Relaxed crystal structures

TiF2 (P-31m), relaxed in r2SCAN+U:
{"group": "P-31m", "cell": {"a": 5.461, "c": 4.56}, "sites": [["Ti", "1a", 0, 0, 0], ["Ti", "2d", "1/3", "2/3", 0.5], ["F", "6k", 0.3309, 0, 0.2573]]}

Ti4F9 (Pm-3m), relaxed in r2SCAN+U:
{"group": "Pm-3m", "cell": {"a": 5.195}, "sites": [["Ti", "1a", 0, 0, 0], ["Ti", "3c", 0, 0.5, 0.5], ["F", "1b", 0.5, 0.5, 0.5], ["F", "8g", 0.2368, 0.2368, 0.2368]]}
